Relaxed crystal structures

Ni6Pt (C2/m), relaxed in r2SCAN:
{"group": "C2/m", "cell": {"a": 10.814, "b": 2.571, "c": 6.142, "beta": 111.22}, "sites": [["Ni", "4i", 0.1457, 0, 0.4353], ["Ni", "4i", 0.2795, 0, 0.8517], ["Ni", "4i", 0.4271, 0, 0.2952], ["Pt", "2a", 0, 0, 0]]}

Ni2GaAl (P4/mmm), relaxed in r2SCAN:
{"group": "P4/mmm", "cell": {"a": 2.881, "c": 5.697}, "sites": [["Al", "1a", 0, 0, 0], ["Ga", "1b", 0, 0, 0.5], ["Ni", "2h", 0.5, 0.5, 0.2492]]}

Ni2GaAl (P-6m2), relaxed in r2SCAN:
{"group": "P-6m2", "cell": {"a": 4.897, "c": 7.971}, "sites": [["Al", "1a", 0, 0, 0], ["Ga", "1b", 0, 0, 0.5], ["Al", "2h", "1/3", "2/3", 0.2491], ["Ga", "2i", "2/3", "1/3", 0.2492], ["Ni", "3j", 0.4999, 0.5001, 0], ["Ni", "3k", 0.4999, 0.5001, 0.5]]}
